Relaxed structures from a DFT study of the aqueous equilibrium [Ir(NH3)5(H2O)]³⁺ + NH3 ⇌ [Ir(NH3)6]³⁺ + H2O

They can include metastable forms and fragments. Learned potentials proposed many of the starting structures.

A dissolved species (18 H, 1 Ir and 6 N atoms, charge +3, singlet), relaxed in B3LYP-D4 in a continuum of water:
25
pbc="F F F"
Ir 0.006 0 -0.002
N -1.716 1.204 -0.153
H -2.548 0.664 -0.414
H -1.631 1.947 -0.854
H -1.953 1.674 0.728
N 1.005 1.234 -1.385
H 1.783 0.759 -1.855
H 1.404 2.078 -0.961
H 0.384 1.562 -2.132
N -1.013 -1.227 1.374
H -1.358 -0.703 2.185
H -1.836 -1.682 0.965
H -0.433 -1.983 1.753
N -0.717 -1.153 -1.609
H -0.96 -0.577 -2.423
H -0.043 -1.847 -1.948
H -1.567 -1.678 -1.375
N 0.732 1.155 1.602
H 0.055 1.847 1.942
H 1.578 1.683 1.362
H 0.98 0.582 2.416
N 1.719 -1.213 0.168
H 1.681 -2.057 -0.415
H 2.58 -0.725 -0.099
H 1.869 -1.542 1.128

A dissolved species (18 H, 1 Ir and 6 N atoms, charge +3, singlet), relaxed in B3LYP-D4 in a continuum of water:
25
pbc="F F F"
Ir -0.002 0.003 0.004
N 1.768 0.27 -1.106
H 2.212 1.177 -0.93
H 2.48 -0.437 -0.889
H 1.621 0.219 -2.12
N -0.257 2.091 0.09
H -1.241 2.367 0.182
H 0.088 2.562 -0.754
H 0.231 2.53 0.877
N 0.245 -2.087 -0.083
H 0.003 -2.545 0.803
H 1.21 -2.369 -0.289
H -0.338 -2.533 -0.799
N -1.775 -0.263 1.109
H -1.633 -0.243 2.125
H -2.235 -1.158 0.908
H -2.475 0.461 0.91
N -1.139 -0.05 -1.768
H -2.023 -0.56 -1.662
H -1.39 0.881 -2.117
H -0.64 -0.513 -2.537
N 1.155 0.043 1.764
H 1.67 0.923 1.876
H 1.862 -0.7 1.785
H 0.603 -0.07 2.621

A dissolved species (18 H, 1 Ir and 6 N atoms, charge +3, singlet), relaxed in B3LYP-D4 in a continuum of water:
25
pbc="F F F"
Ir -0.001 0.003 0
N 0.318 -1.621 -1.302
H 0.241 -2.529 -0.829
H 1.252 -1.604 -1.725
H -0.345 -1.653 -2.083
N -1.118 -1.227 1.294
H -1.963 -0.76 1.641
H -1.439 -2.093 0.848
H -0.595 -1.516 2.128
N 1.097 1.25 -1.294
H 1.262 0.829 -2.214
H 2.022 1.498 -0.926
H 0.618 2.14 -1.473
N -1.758 0.502 -1.048
H -2.159 1.403 -0.767
H -1.603 0.568 -2.06
H -2.504 -0.191 -0.923
N 1.762 -0.515 1.029
H 1.755 -1.491 1.347
H 2.602 -0.417 0.449
H 1.929 0.053 1.866
N -0.301 1.616 1.32
H -0.131 1.353 2.297
H 0.319 2.41 1.13
H -1.256 1.99 1.294

A dissolved species (18 H, 1 Ir and 6 N atoms, charge +3, singlet), relaxed in B3LYP-D4 in a continuum of water:
25
pbc="F F F"
Ir 0 0.008 0.002
N 1.758 0.218 -1.138
H 2.067 1.192 -1.232
H 2.551 -0.29 -0.732
H 1.658 -0.139 -2.095
N -0.247 2.097 0.065
H -1.231 2.378 -0.018
H 0.245 2.58 -0.695
H 0.092 2.52 0.935
N 0.246 -2.083 -0.071
H -0.4 -2.588 0.544
H 1.189 -2.378 0.208
H 0.1 -2.466 -1.011
N -1.755 -0.227 1.142
H -1.577 -0.633 2.068
H -2.435 -0.849 0.691
H -2.251 0.655 1.313
N -1.175 -0.061 -1.745
H -1.779 -0.89 -1.775
H -1.801 0.747 -1.836
H -0.62 -0.086 -2.607
N 1.172 0.067 1.75
H 1.578 0.991 1.93
H 1.965 -0.583 1.71
H 0.65 -0.182 2.597

A dissolved species with 12 outer waters (42 H, 1 Ir, 6 N and 12 O atoms, charge +3, singlet), relaxed in B3LYP-D4 in a continuum of water:
61
pbc="F F F"
Ir 0.333 0.819 -0.629
N 1.687 1.341 -2.156
H 1.717 2.351 -2.343
H 2.648 1.07 -1.924
H 1.46 0.86 -3.036
N -0.32 2.815 -0.441
H -0.411 3.079 0.55
H -1.239 2.971 -0.863
H 0.322 3.484 -0.888
N 0.962 -1.182 -0.811
H 0.156 -1.829 -0.819
H 1.576 -1.484 -0.043
H 1.478 -1.353 -1.678
N -0.999 0.279 0.907
H -0.577 -0.384 1.565
H -1.857 -0.161 0.571
H -1.279 1.092 1.466
N -1.149 0.455 -2.081
H -1.946 -0.102 -1.742
H -1.549 1.32 -2.457
H -0.747 -0.045 -2.886
N 1.844 1.187 0.796
H 2.237 2.136 0.719
H 2.634 0.544 0.688
H 1.53 1.088 1.771
O 2.646 -2.08 1.518
H 3.358 -1.501 1.833
H 3.035 -2.968 1.506
O 0.372 -1.684 3.088
H 1.145 -1.911 2.526
H -0.397 -2.176 2.717
O -1.497 -5.284 -2.082
H -1.281 -5.193 -3.024
H -0.847 -5.92 -1.745
O -0.722 2.895 2.522
H -0.199 2.243 3.046
H -1.337 3.301 3.149
O -4.032 -1.267 1.577
H -3.879 -0.427 2.037
H -3.263 -1.837 1.82
O 1.875 4.339 -1.835
H 1.839 5.266 -2.113
H 2.363 4.337 -0.979
O -1.829 -2.909 1.958
H -2.045 -3.797 2.278
H -1.647 -3.007 0.983
O 0.811 0.933 3.653
H 1.315 0.99 4.478
H 0.582 -0.023 3.532
O 3.027 3.973 0.643
H 2.686 4.561 1.336
H 3.992 4.029 0.724
O -3.534 -1.156 -1.115
H -4.31 -1.397 -1.643
H -3.835 -1.15 -0.172
O -1.421 -2.879 -0.702
H -2.204 -2.348 -0.977
H -1.457 -3.722 -1.21
O 0.64 -0.606 -4.232
H 1.041 -1.485 -4.147
H 0.499 -0.493 -5.185
